Relaxed structures from a DFT study of Zr-Al divacancy in ZrAl (Cmcm)

They can include metastable forms and reference structures, such as a clean host or a free molecule. Learned potentials proposed many of the starting structures, and made any amorphous part.

A periodic cell (47 Al and 47 Zr atoms), relaxed in r2SCAN:
94
Lattice="-10.1082 0 8.5506 -10.1082 0 -8.5506 0 -10.9038 8.5506" pbc="T T T"
Zr -10.071 -1.733 -5.279
Zr -11.859 -3.703 -3.266
Al -10.256 -6.208 -3.197
Al -15.101 -0.774 -3.199
Al -11.844 -0.787 -3.203
Al -8.254 -0.814 -3.182
Al -5.221 -0.814 -3.182
Zr -8.38 -3.803 -3.081
Zr -8.371 -7.11 -1.216
Al -13.499 -4.71 -1.057
Al -10.236 -4.67 -1.079
Al -6.736 -2.014 -1.11
Zr -13.507 -1.786 -1.057
Zr -16.846 -1.7 -1.084
Zr -10.014 -1.71 -1.078
Zr -3.462 -1.71 -1.078
Zr -11.866 -7.231 -1.005
Zr -8.353 -3.747 0.887
Zr -5.122 -3.747 0.887
Al -10.031 -6.237 1.013
Al -6.738 -6.218 0.994
Al -8.236 -0.793 1.047
Al -5.239 -0.794 1.047
Zr -10.119 -9.153 1.063
Al -13.607 -6.268 1.129
Zr -15.187 -3.69 1.065
Zr -11.823 -3.743 1.115
Al -18.547 -0.759 1.063
Al -15.145 -0.758 1.063
Al -11.83 -0.805 1.064
Al -1.646 -0.805 1.064
Zr -11.759 -7.181 3.146
Al -6.738 -4.649 3.138
Zr -16.846 -1.776 3.141
Zr -10.07 -1.751 3.136
Zr -3.405 -1.751 3.136
Al -11.802 -10.128 3.21
Al -8.405 -10.145 3.188
Zr -8.388 -7.207 3.19
Zr -5.088 -7.207 3.19
Al -13.545 -4.666 3.244
Al -10.007 -4.68 3.151
Al -3.469 -4.68 3.151
Al -16.846 -4.654 3.278
Zr -13.512 -1.733 3.272
Zr -6.738 -1.731 3.305
Zr -15.246 -7.139 3.411
Zr -6.738 -9.061 5.25
Al -10.09 -6.262 5.329
Al -3.386 -6.262 5.329
Al -6.737 -6.177 5.322
Zr -11.725 -3.703 5.285
Zr -8.411 -3.708 5.348
Zr -5.064 -3.708 5.348
Al -11.74 -0.787 5.348
Zr -16.846 -9.247 5.352
Zr -10.049 -9.244 5.379
Zr -3.426 -9.244 5.38
Zr -13.477 -9.119 5.362
Al -13.328 -6.208 5.354
Al -8.483 -0.774 5.352
Zr -15.204 -3.802 5.47
Zr -15.212 -7.111 7.335
Al -11.818 -10.163 7.48
Al -1.658 -10.163 7.48
Al -18.558 -10.102 7.484
Al -15.134 -10.102 7.483
Al -8.257 -10.128 7.49
Al -5.218 -10.129 7.491
Zr -11.717 -7.231 7.546
Zr -8.376 -7.191 7.472
Zr -5.1 -7.191 7.472
Al -13.348 -4.67 7.471
Al -10.084 -4.71 7.494
Al -6.738 -4.664 7.487
Zr -10.077 -1.786 7.494
Zr -13.465 -9.153 9.613
Zr -10.07 -9.239 9.578
Zr -3.406 -9.239 9.578
Zr -16.846 -9.136 9.582
Al -13.553 -6.237 9.564
Zr -8.397 -3.69 9.616
Al -9.977 -6.268 9.68
Al -6.738 -6.19 9.68
Zr -11.76 -3.742 9.666
Zr -6.738 -9.05 9.757
Al -15.179 -10.145 11.738
Zr -11.825 -7.181 11.697
Al -11.782 -10.128 11.76
Al -8.455 -10.133 11.773
Al -5.021 -10.133 11.773
Al -10.039 -4.666 11.794
Zr -8.337 -7.139 11.962
Zr -10.107 -9.119 13.913

A periodic cell (47 Al and 47 Zr atoms), relaxed in r2SCAN:
94
Lattice="-10.1082 0 8.5506 -10.1082 0 -8.5506 0 -10.9038 8.5506" pbc="T T T"
Zr -10.042 -1.744 -5.258
Al -10.09 -6.215 -3.199
Zr -11.814 -3.72 -3.238
Al -15.153 -0.764 -3.206
Al -11.833 -0.798 -3.191
Al -5.218 -0.803 -3.173
Zr -8.373 -3.706 -3.099
Al -8.22 -0.74 -3.129
Zr -11.799 -7.21 -1.07
Zr -8.425 -7.173 -1.07
Al -13.501 -4.702 -1.07
Al -10.188 -4.651 -1.07
Al -6.674 -1.986 -1.071
Zr -13.531 -1.774 -1.07
Zr -3.436 -1.752 -1.07
Zr -16.85 -1.723 -1.07
Zr -10.001 -1.678 -1.07
Al -6.76 -6.204 1.047
Zr -5.081 -3.76 0.973
Zr -8.373 -3.706 0.959
Al -5.218 -0.803 1.033
Al -8.22 -0.74 0.988
Zr -10.108 -9.149 1.05
Al -13.501 -6.247 1.071
Al -10.09 -6.215 1.058
Zr -15.179 -3.706 1.073
Zr -11.814 -3.72 1.097
Al -18.558 -0.768 1.068
Al -15.153 -0.764 1.066
Al -11.834 -0.798 1.051
Al -1.622 -0.795 1.077
Zr -16.859 -1.767 3.134
Zr -10.042 -1.744 3.117
Al -11.74 -10.138 3.227
Al -8.42 -10.145 3.217
Zr -15.182 -7.206 3.213
Zr -11.789 -7.189 3.196
Zr -8.413 -7.22 3.211
Zr -5.074 -7.206 3.197
Al -16.856 -4.672 3.244
Al -13.526 -4.675 3.225
Al -10.047 -4.672 3.176
Al -6.748 -4.672 3.166
Al -3.417 -4.675 3.185
Zr -3.41 -1.732 3.15
Zr -6.751 -1.766 3.276
Zr -13.518 -1.732 3.26
Zr -16.86 -9.156 5.345
Zr -13.482 -9.155 5.315
Zr -3.379 -9.219 5.309
Zr -6.754 -9.091 5.316
Al -10.094 -6.242 5.331
Al -6.745 -6.201 5.332
Al -3.393 -6.247 5.339
Zr -11.775 -3.714 5.299
Zr -5.071 -3.706 5.338
Al -11.73 -0.795 5.333
Al -8.45 -0.768 5.342
Zr -10.066 -9.224 5.41
Al -16.869 -6.204 5.363
Al -13.469 -6.234 5.352
Zr -15.189 -3.76 5.437
Zr -8.41 -3.713 5.352
Al -11.858 -10.156 7.48
Al -1.692 -10.153 7.48
Al -18.532 -10.124 7.48
Al -15.155 -10.106 7.48
Al -5.005 -10.108 7.481
Zr -11.743 -7.237 7.48
Zr -8.412 -7.152 7.48
Zr -5.105 -7.208 7.48
Zr -15.184 -7.145 7.48
Al -13.375 -4.689 7.48
Al -10.115 -4.687 7.48
Al -6.73 -4.665 7.48
Zr -10.076 -1.764 7.48
Zr -16.86 -9.156 9.615
Zr -13.482 -9.155 9.645
Zr -10.066 -9.224 9.551
Zr -6.754 -9.091 9.645
Al -13.469 -6.234 9.609
Al -10.094 -6.242 9.63
Al -6.745 -6.201 9.629
Zr -8.41 -3.713 9.609
Zr -3.379 -9.219 9.651
Zr -11.775 -3.714 9.661
Al -11.74 -10.138 11.734
Al -8.42 -10.145 11.743
Zr -8.413 -7.22 11.749
Al -15.212 -10.147 11.757
Al -5.104 -10.147 11.755
Zr -11.789 -7.189 11.764
Al -10.047 -4.672 11.784
Zr -10.108 -9.149 13.911

A periodic cell (47 Al and 47 Zr atoms), relaxed in r2SCAN:
94
Lattice="-10.1082 0 8.5506 -10.1082 0 -8.5506 0 -10.9038 8.5506" pbc="T T T"
Zr -10.097 -1.76 -5.316
Al -9.949 -6.176 -3.162
Zr -11.718 -3.768 -3.163
Al -15.178 -0.758 -3.208
Al -11.79 -0.797 -3.21
Al -5.056 -0.797 -3.21
Al -8.423 -0.702 -3.212
Al -8.423 -3.452 -3.057
Zr -11.775 -7.125 -1.086
Al -13.573 -4.659 -1.061
Zr -16.857 -1.75 -1.07
Zr -13.455 -1.763 -1.078
Zr -3.391 -1.763 -1.078
Zr -10.102 -1.724 -1.089
Zr -6.744 -1.724 -1.089
Zr -8.423 -7.238 -0.984
Zr -8.422 -3.782 0.876
Zr -11.772 -3.74 1.047
Zr -5.076 -3.74 1.046
Al -8.423 -0.823 1.048
Zr -10.101 -9.157 1.063
Al -13.505 -6.226 1.077
Al -10.122 -6.214 1.056
Al -6.724 -6.215 1.057
Al -18.531 -0.793 1.084
Al -15.161 -0.78 1.066
Al -11.798 -0.784 1.074
Al -5.048 -0.784 1.074
Al -1.685 -0.78 1.066
Zr -15.218 -3.715 1.159
Al -11.795 -10.135 3.204
Al -8.423 -10.133 3.196
Zr -11.781 -7.187 3.205
Zr -8.423 -7.212 3.207
Zr -5.065 -7.187 3.205
Al -13.471 -4.671 3.223
Al -10.02 -4.671 3.165
Al -6.826 -4.671 3.166
Al -3.376 -4.671 3.223
Zr -16.858 -1.759 3.235
Zr -10.106 -1.761 3.188
Zr -6.741 -1.761 3.188
Zr -13.478 -1.745 3.215
Zr -3.368 -1.745 3.215
Zr -15.224 -7.125 3.262
Al -17.058 -4.664 3.261
Zr -13.481 -9.157 5.346
Zr -10.114 -9.162 5.343
Zr -6.733 -9.162 5.343
Zr -3.366 -9.156 5.346
Al -10.106 -6.226 5.334
Al -6.74 -6.226 5.334
Zr -11.755 -3.69 5.287
Zr -5.091 -3.69 5.287
Al -11.777 -0.758 5.343
Al -8.423 -0.79 5.338
Zr -16.869 -9.146 5.36
Al -17.006 -6.176 5.389
Al -13.442 -6.213 5.355
Al -3.404 -6.213 5.355
Zr -15.237 -3.769 5.389
Zr -8.423 -3.729 5.389
Al -18.531 -10.149 7.491
Al -15.161 -10.113 7.483
Al -11.791 -10.15 7.48
Al -8.423 -10.124 7.484
Al -5.056 -10.15 7.48
Al -1.686 -10.113 7.483
Zr -11.781 -7.233 7.477
Zr -8.423 -7.175 7.487
Zr -5.065 -7.232 7.477
Zr -15.179 -7.125 7.464
Al -13.381 -4.659 7.49
Al -10.172 -4.692 7.474
Al -6.674 -4.692 7.474
Zr -10.098 -1.75 7.48
Zr -8.423 -3.721 9.513
Zr -16.854 -9.158 9.614
Zr -13.472 -9.16 9.617
Zr -10.1 -9.178 9.611
Zr -6.747 -9.178 9.611
Zr -3.374 -9.16 9.617
Al -13.45 -6.226 9.628
Al -10.112 -6.226 9.617
Al -6.734 -6.226 9.617
Zr -11.736 -3.715 9.71
Zr -8.423 -7.296 11.678
Al -8.423 -10.181 11.752
Al -15.159 -10.135 11.755
Al -11.78 -10.106 11.761
Al -5.067 -10.106 11.761
Zr -11.73 -7.125 11.812
Al -9.896 -4.664 11.811
Zr -10.086 -9.146 13.911

A periodic cell (47 Al and 47 Zr atoms), relaxed in r2SCAN:
94
Lattice="-10.1082 0 8.5506 -10.1082 0 -8.5506 0 -10.9038 8.5506" pbc="T T T"
Zr -10.1 -1.736 -5.35
Zr -11.803 -3.758 -3.259
Zr -8.412 -3.637 -3.198
Al -15.184 -0.763 -3.213
Al -11.79 -0.799 -3.202
Al -5.052 -0.799 -3.207
Al -8.423 -0.741 -3.214
Al -9.893 -6.266 -3.099
Zr -11.849 -7.186 -1.07
Al -13.485 -4.675 -1.07
Al -10.229 -4.643 -1.07
Zr -16.841 -1.761 -1.07
Zr -3.39 -1.771 -1.07
Zr -13.509 -1.728 -1.07
Zr -10.059 -1.747 -1.07
Zr -6.762 -1.691 -1.07
Al -6.948 -6.195 0.918
Al -9.892 -6.266 0.96
Zr -5.094 -3.784 0.963
Zr -10.131 -9.19 1.082
Al -13.569 -6.231 1.09
Zr -11.803 -3.758 1.119
Zr -15.177 -3.688 1.068
Zr -8.412 -3.637 1.058
Al -18.513 -0.769 1.066
Al -15.184 -0.763 1.073
Al -11.79 -0.799 1.062
Al -5.052 -0.799 1.067
Al -1.692 -0.777 1.066
Al -8.423 -0.741 1.075
Zr -11.744 -7.169 3.123
Zr -5.115 -7.187 3.101
Al -11.823 -10.126 3.215
Al -8.419 -10.121 3.195
Al -13.543 -4.686 3.237
Al -10.041 -4.696 3.172
Al -6.741 -4.688 3.159
Al -3.435 -4.686 3.174
Zr -13.48 -1.757 3.201
Zr -3.371 -1.757 3.21
Zr -16.851 -1.749 3.218
Zr -10.1 -1.736 3.21
Zr -6.743 -1.749 3.193
Zr -15.223 -7.187 3.31
Zr -8.402 -7.194 3.252
Al -16.849 -4.688 3.252
Zr -10.111 -9.158 5.327
Zr -6.733 -9.168 5.34
Zr -16.839 -9.132 5.327
Al -13.392 -6.245 5.345
Al -10.121 -6.219 5.332
Al -6.698 -6.221 5.333
Al -3.461 -6.231 5.321
Zr -11.764 -3.694 5.289
Zr -8.408 -3.725 5.339
Zr -5.068 -3.688 5.343
Al -11.8 -0.777 5.345
Al -8.405 -0.769 5.345
Zr -13.481 -9.176 5.374
Zr -3.359 -9.161 5.355
Zr -15.202 -3.784 5.448
Al -17.057 -6.195 5.493
Al -11.756 -10.162 7.481
Al -18.515 -10.124 7.481
Al -15.209 -10.109 7.481
Al -8.433 -10.095 7.481
Al -5.061 -10.144 7.481
Al -1.675 -10.134 7.481
Zr -11.74 -7.237 7.481
Zr -8.42 -7.163 7.481
Zr -5.065 -7.217 7.481
Zr -15.12 -7.142 7.481
Al -13.351 -4.697 7.481
Al -10.122 -4.669 7.481
Al -6.729 -4.685 7.481
Zr -10.093 -1.74 7.481
Zr -13.481 -9.176 9.588
Zr -10.111 -9.158 9.634
Zr -6.733 -9.168 9.622
Zr -3.36 -9.161 9.607
Zr -16.839 -9.132 9.634
Al -13.392 -6.245 9.617
Al -10.121 -6.219 9.63
Al -6.698 -6.221 9.629
Zr -8.408 -3.725 9.623
Zr -11.764 -3.695 9.673
Al -11.823 -10.126 11.747
Zr -8.402 -7.194 11.709
Al -15.139 -10.131 11.762
Al -8.419 -10.121 11.767
Al -5.031 -10.131 11.75
Zr -11.744 -7.169 11.838
Al -10.041 -4.696 11.789
Zr -10.131 -9.19 13.879

A periodic cell (47 Al and 47 Zr atoms), relaxed in r2SCAN:
94
Lattice="-10.1082 0 8.5506 -10.1082 0 -8.5506 0 -10.9038 8.5506" pbc="T T T"
Zr -10.126 -1.722 -5.395
Zr -11.83 -3.729 -3.254
Al -10.009 -6.22 -3.198
Al -15.19 -0.75 -3.211
Al -11.753 -0.787 -3.214
Al -8.419 -0.802 -3.211
Al -5.124 -0.798 -3.212
Zr -11.782 -7.162 -1.096
Al -13.503 -4.667 -1.064
Al -10.087 -4.64 -1.118
Zr -3.426 -1.768 -1.1
Zr -16.835 -1.749 -1.065
Zr -13.478 -1.732 -1.096
Zr -8.41 -7.247 -1.021
Zr -10.119 -1.736 -1.035
Zr -6.727 -1.74 -1.031
Al -6.752 -6.19 1.047
Zr -5.084 -3.736 1.001
Al -1.736 -0.778 1.045
Zr -10.107 -9.176 1.056
Al -13.487 -6.223 1.073
Al -10.085 -6.216 1.051
Zr -15.19 -3.722 1.119
Zr -11.774 -3.708 1.058
Zr -8.405 -3.716 1.1
Al -18.519 -0.777 1.065
Al -15.133 -0.772 1.056
Al -11.835 -0.771 1.083
Al -8.417 -0.791 1.064
Al -5.032 -0.779 1.082
Al -11.792 -10.131 3.199
Al -8.424 -10.14 3.204
Zr -11.779 -7.203 3.193
Zr -8.415 -7.191 3.215
Zr -5.067 -7.218 3.193
Zr -15.197 -7.141 3.237
Al -13.443 -4.679 3.207
Al -10.094 -4.683 3.201
Al -6.712 -4.689 3.202
Al -3.454 -4.677 3.192
Zr -13.493 -1.752 3.233
Zr -6.734 -1.76 3.193
Zr -16.84 -1.741 3.171
Zr -10.108 -1.742 3.196
Zr -3.364 -1.742 3.228
Al -17.026 -4.644 3.273
Zr -13.469 -9.165 5.348
Zr -10.101 -9.162 5.341
Zr -6.743 -9.161 5.337
Zr -3.391 -9.172 5.345
Al -13.438 -6.229 5.349
Al -10.117 -6.228 5.342
Al -6.718 -6.233 5.347
Al -3.412 -6.224 5.34
Zr -11.787 -3.691 5.313
Al -11.777 -0.762 5.346
Al -8.412 -0.796 5.342
Zr -16.866 -9.137 5.351
Al -16.939 -6.167 5.385
Zr -15.115 -3.749 5.35
Zr -8.406 -3.737 5.357
Zr -5.068 -3.689 5.351
Al -18.517 -10.149 7.484
Al -15.168 -10.099 7.477
Al -11.783 -10.144 7.481
Al -8.414 -10.143 7.475
Al -5.074 -10.146 7.482
Al -1.705 -10.123 7.474
Zr -11.769 -7.225 7.491
Zr -8.425 -7.181 7.48
Zr -5.051 -7.213 7.492
Zr -15.182 -7.118 7.467
Al -13.377 -4.676 7.494
Al -10.153 -4.681 7.477
Al -6.697 -4.693 7.482
Zr -10.101 -1.737 7.487
Zr -8.419 -3.708 9.54
Zr -16.85 -9.155 9.621
Zr -13.476 -9.151 9.611
Zr -10.101 -9.179 9.618
Zr -6.745 -9.177 9.617
Zr -3.377 -9.149 9.618
Al -13.467 -6.227 9.62
Al -10.089 -6.214 9.636
Al -6.744 -6.217 9.629
Zr -11.751 -3.717 9.707
Zr -8.407 -7.268 11.722
Al -8.417 -10.162 11.759
Al -15.169 -10.143 11.751
Al -11.797 -10.102 11.765
Al -5.061 -10.107 11.763
Zr -11.76 -7.131 11.79
Al -9.883 -4.639 11.824
Zr -10.09 -9.167 13.906

A periodic cell (47 Al and 47 Zr atoms), relaxed in r2SCAN:
94
Lattice="-10.1082 0 8.5506 -10.1082 0 -8.5506 0 -10.9038 8.5506" pbc="T T T"
Zr -10.047 -1.736 -5.24
Al -10.097 -6.217 -3.185
Zr -11.79 -3.705 -3.221
Zr -8.408 -3.746 -3.153
Al -15.127 -0.758 -3.196
Al -11.866 -0.782 -3.204
Al -8.189 -0.83 -3.091
Al -5.266 -0.83 -3.091
Zr -11.79 -7.208 -1.053
Zr -8.397 -7.131 -1.053
Al -13.467 -4.685 -1.053
Al -10.165 -4.657 -1.053
Zr -13.498 -1.756 -1.054
Zr -16.836 -1.713 -1.054
Zr -10.135 -1.715 -1.054
Zr -3.321 -1.716 -1.053
Zr -8.409 -3.745 1.048
Zr -5.047 -3.745 1.047
Al -8.189 -0.83 0.983
Al -5.267 -0.83 0.984
Zr -10.087 -9.135 1.089
Al -13.475 -6.244 1.086
Al -10.097 -6.217 1.079
Al -6.728 -6.186 1.067
Zr -15.159 -3.704 1.082
Zr -11.791 -3.705 1.115
Al -18.545 -0.757 1.088
Al -15.127 -0.757 1.088
Al -11.866 -0.781 1.096
Al -1.59 -0.782 1.096
Zr -10.047 -1.736 3.132
Zr -3.409 -1.736 3.132
Al -11.782 -10.124 3.222
Al -8.402 -10.148 3.239
Zr -15.161 -7.193 3.226
Zr -11.783 -7.188 3.223
Zr -8.404 -7.192 3.218
Zr -5.052 -7.192 3.218
Al -16.836 -4.662 3.247
Al -13.492 -4.675 3.23
Al -10.073 -4.676 3.215
Al -6.727 -4.662 3.198
Al -3.383 -4.675 3.214
Zr -16.836 -1.749 3.168
Zr -13.517 -1.736 3.312
Zr -6.728 -1.749 3.276
Zr -6.728 -9.083 5.303
Zr -11.774 -3.705 5.33
Al -11.698 -0.782 5.347
Zr -10.07 -9.226 5.39
Zr -3.385 -9.226 5.39
Zr -16.836 -9.146 5.352
Zr -13.476 -9.135 5.354
Al -16.836 -6.187 5.377
Al -13.468 -6.217 5.366
Al -10.089 -6.244 5.359
Al -6.728 -6.19 5.353
Al -3.366 -6.244 5.358
Zr -15.156 -3.745 5.398
Zr -8.404 -3.704 5.362
Zr -5.051 -3.704 5.362
Al -8.437 -0.757 5.355
Al -18.521 -10.099 7.497
Al -15.151 -10.1 7.497
Al -11.823 -10.14 7.497
Al -8.309 -10.116 7.497
Al -5.147 -10.115 7.497
Al -1.633 -10.14 7.497
Zr -11.774 -7.208 7.497
Zr -8.392 -7.179 7.497
Zr -5.064 -7.179 7.497
Zr -15.168 -7.132 7.498
Al -13.401 -4.657 7.497
Al -10.095 -4.685 7.497
Al -6.728 -4.654 7.497
Zr -10.065 -1.756 7.497
Zr -10.07 -9.226 9.604
Zr -3.385 -9.226 9.604
Zr -16.836 -9.145 9.642
Zr -13.477 -9.135 9.64
Al -13.467 -6.217 9.63
Al -10.089 -6.244 9.636
Al -6.728 -6.19 9.642
Zr -8.404 -3.704 9.633
Zr -6.728 -9.083 9.691
Zr -11.773 -3.705 9.665
Al -15.162 -10.148 11.79
Al -11.782 -10.124 11.773
Al -8.403 -10.148 11.755
Al -5.054 -10.148 11.755
Zr -11.782 -7.188 11.772
Zr -8.403 -7.192 11.777
Al -10.072 -4.675 11.78
Zr -10.087 -9.135 13.905

A periodic cell (47 Al and 47 Zr atoms), relaxed in r2SCAN:
94
Lattice="-10.1082 0 8.5506 -10.1082 0 -8.5506 0 -10.9038 8.5506" pbc="T T T"
Zr -10.08 -1.727 -5.26
Al -10.108 -6.228 -3.213
Zr -11.756 -3.678 -3.198
Zr -8.424 -3.731 -3.209
Al -15.141 -0.775 -3.221
Al -11.909 -0.767 -3.23
Al -5.002 -0.793 -3.17
Zr -10.08 -1.699 -1.193
Zr -11.794 -7.194 -1.06
Zr -8.423 -7.192 -1.075
Al -13.498 -4.687 -1.082
Al -10.096 -4.66 -1.072
Al -6.737 -4.737 -1.073
Al -6.739 -1.955 -1.074
Zr -16.847 -1.728 -1.072
Zr -13.496 -1.754 -1.032
Zr -3.396 -1.699 -0.954
Zr -8.393 -3.679 1.029
Al -11.753 -0.791 1.043
Al -8.474 -0.794 1.024
Zr -10.074 -9.133 1.074
Al -13.497 -6.246 1.064
Al -10.094 -6.204 1.066
Al -6.734 -6.229 1.072
Zr -15.164 -3.698 1.067
Zr -11.809 -3.716 1.061
Zr -5.053 -3.729 1.065
Al -18.552 -0.775 1.076
Al -15.202 -0.768 1.082
Al -1.568 -0.767 1.085
Zr -3.397 -1.728 3.116
Al -8.421 -10.171 3.236
Al -11.792 -10.114 3.203
Zr -15.172 -7.211 3.203
Zr -11.792 -7.178 3.203
Zr -8.413 -7.211 3.202
Zr -5.06 -7.183 3.216
Al -16.83 -4.665 3.218
Al -13.492 -4.671 3.209
Al -10.094 -4.671 3.196
Al -6.754 -4.665 3.187
Al -3.352 -4.672 3.215
Zr -16.872 -1.732 3.22
Zr -13.487 -1.74 3.182
Zr -10.097 -1.74 3.223
Zr -6.714 -1.733 3.187
Zr -16.829 -9.165 5.34
Zr -13.511 -9.133 5.332
Zr -6.737 -9.109 5.294
Al -16.85 -6.229 5.333
Al -13.491 -6.204 5.34
Al -10.088 -6.246 5.341
Al -6.751 -6.204 5.338
Al -3.36 -6.231 5.343
Zr -11.776 -3.716 5.345
Zr -8.421 -3.698 5.338
Zr -5.073 -3.698 5.321
Al -8.384 -0.767 5.324
Zr -10.089 -9.217 5.36
Zr -3.398 -9.195 5.379
Zr -15.193 -3.678 5.376
Al -11.831 -0.791 5.362
Al -8.315 -10.188 7.436
Zr -10.089 -1.754 7.438
Al -5.161 -10.188 7.52
Al -18.532 -10.13 7.472
Al -15.161 -10.13 7.484
Al -11.834 -10.132 7.464
Al -1.642 -10.132 7.493
Zr -15.162 -7.193 7.48
Zr -11.792 -7.193 7.466
Zr -8.406 -7.212 7.484
Zr -5.07 -7.211 7.472
Al -13.49 -4.66 7.477
Al -10.086 -4.687 7.487
Al -6.739 -4.667 7.478
Zr -16.863 -9.165 9.616
Zr -13.477 -9.172 9.624
Zr -10.077 -9.196 9.577
Zr -3.387 -9.216 9.596
Al -13.477 -6.227 9.618
Al -10.116 -6.231 9.613
Al -6.726 -6.203 9.618
Zr -11.829 -3.678 9.603
Zr -8.404 -3.698 9.635
Zr -6.739 -9.109 9.662
Al -5.056 -10.171 11.721
Al -8.399 -10.134 11.742
Zr -8.417 -7.183 11.74
Al -10.126 -4.673 11.741
Al -15.185 -10.133 11.765
Al -11.792 -10.138 11.753
Zr -11.793 -7.212 11.753
Zr -10.107 -9.172 13.883

A periodic cell (47 Al and 47 Zr atoms), relaxed in r2SCAN:
94
Lattice="-10.1082 0 8.5506 -10.1082 0 -8.5506 0 -10.9038 8.5506" pbc="T T T"
Zr -10.083 -1.73 -5.285
Zr -11.788 -3.686 -3.253
Al -10.135 -6.231 -3.2
Al -15.115 -0.777 -3.198
Al -11.904 -0.785 -3.215
Al -4.953 -0.777 -3.209
Zr -8.383 -3.825 -3.078
Al -6.728 -1.81 -1.308
Zr -9.999 -1.707 -1.175
Zr -11.826 -7.224 -1.062
Zr -8.415 -7.133 -1.082
Al -13.472 -4.682 -1.071
Al -10.221 -4.664 -1.072
Zr -16.866 -1.737 -1.103
Zr -13.52 -1.756 -1.003
Zr -3.417 -1.738 -1.011
Zr -8.352 -3.724 0.889
Al -6.736 -6.193 1.043
Zr -5.093 -3.736 0.955
Al -11.746 -0.796 1.029
Al -8.251 -0.797 1.018
Al -5.274 -0.802 1.023
Zr -10.099 -9.15 1.062
Al -13.499 -6.246 1.076
Al -10.102 -6.216 1.053
Zr -15.185 -3.71 1.063
Zr -11.816 -3.713 1.122
Al -18.5 -0.77 1.094
Al -15.272 -0.789 1.104
Al -1.617 -0.78 1.076
Zr -3.425 -1.744 3.102
Al -8.449 -10.163 3.224
Al -11.802 -10.117 3.205
Zr -15.178 -7.212 3.205
Zr -11.79 -7.164 3.212
Zr -8.404 -7.224 3.191
Zr -5.073 -7.201 3.209
Al -13.55 -4.67 3.237
Al -10.004 -4.666 3.162
Al -6.762 -4.656 3.157
Al -3.425 -4.672 3.18
Zr -13.469 -1.746 3.171
Zr -10.059 -1.744 3.153
Al -16.84 -4.657 3.253
Zr -16.916 -1.734 3.34
Zr -6.748 -1.747 3.291
Zr -16.842 -9.164 5.34
Zr -6.749 -9.133 5.267
Al -10.065 -6.24 5.33
Al -6.755 -6.212 5.327
Al -3.371 -6.226 5.33
Zr -11.746 -3.728 5.289
Zr -5.086 -3.716 5.347
Al -11.772 -0.805 5.343
Al -8.46 -0.753 5.348
Zr -10.096 -9.213 5.359
Zr -3.368 -9.189 5.357
Zr -13.494 -9.135 5.359
Al -16.823 -6.223 5.362
Al -13.491 -6.214 5.353
Zr -8.409 -3.692 5.354
Zr -15.223 -3.725 5.469
Al -8.299 -10.181 7.438
Al -11.805 -10.153 7.47
Al -1.659 -10.157 7.488
Al -18.527 -10.109 7.485
Al -15.183 -10.126 7.495
Al -5.153 -10.122 7.469
Zr -15.168 -7.161 7.485
Zr -11.759 -7.217 7.47
Zr -8.4 -7.222 7.471
Zr -5.072 -7.18 7.471
Al -13.372 -4.677 7.478
Al -10.088 -4.689 7.488
Al -6.757 -4.677 7.484
Zr -10.061 -1.754 7.494
Zr -13.48 -9.19 9.615
Zr -10.046 -9.22 9.572
Zr -3.416 -9.228 9.59
Zr -16.862 -9.123 9.619
Al -13.477 -6.235 9.608
Al -10.076 -6.245 9.624
Al -6.747 -6.189 9.628
Zr -8.402 -3.687 9.638
Zr -6.747 -9.073 9.703
Zr -11.768 -3.707 9.66
Al -11.757 -10.137 11.738
Zr -11.793 -7.198 11.743
Al -5.058 -10.151 11.762
Al -15.178 -10.142 11.757
Al -8.433 -10.14 11.766
Zr -8.407 -7.193 11.776
Al -10.051 -4.677 11.778
Zr -10.124 -9.152 13.907
